Relaxed surfaces of CaIr2GaSi (P4/nmm)

Miller indices refer to the conventional cell with roughly a = 4.2 Å, c = 10.2 Å. A slab's termination, or an adsorbate's site, needn't be the most stable one. Unless it was free, the lattice is the bulk crystal's, which may come from another functional.

A (001) slab (2 Ca, 2 Ga, 4 Ir and 2 Si atoms), relaxed in RPBE with the first 6 atoms held:
10
Lattice="4.1789 0 0 0 4.1789 0 0 0 24.0246" pbc="T T F"
Si 3.134 3.134 6.392
Ir 3.134 1.045 7.533
Ir 1.045 3.134 7.533
Si 1.045 1.045 8.757
Ca 3.134 3.134 10.046
Ir 1.045 1.045 11.15
Ga 3.134 1.045 12.649
Ga 1.045 3.134 12.649
Ir 3.134 3.134 14.111
Ca 1.045 1.045 15.144

A (001) slab with CO added as an adsorbate (1 C, 4 Ca, 4 Ga, 8 Ir, 1 O and 4 Si atoms), relaxed in RPBE with the first 12 atoms held:
22
Lattice="4.1789 4.1789 0 -4.1789 4.1789 0 0 0 24.0246" pbc="T T F"
Si -1.045 3.134 6.392
Si 3.134 3.134 6.392
Ir -1.045 1.045 7.533
Ir -3.134 3.134 7.533
Ir 1.045 3.134 7.533
Ir -1.045 5.224 7.533
Si 1.045 1.045 8.757
Si 1.045 5.224 8.757
Ca -1.045 3.134 10.046
Ca 3.134 3.134 10.046
Ir 1.045 1.045 11.15
Ir 1.045 5.224 11.15
Ga 1.077 3.134 12.656
Ga 3.134 5.192 12.656
Ga -1.045 5.257 12.656
Ga 1.012 7.313 12.656
Ir -1.045 3.135 14.042
Ir 3.133 3.135 14.353
Ca 1.044 1.045 15.142
Ca 1.043 5.225 15.142
C 3.128 3.139 16.207
O 3.123 3.143 17.41
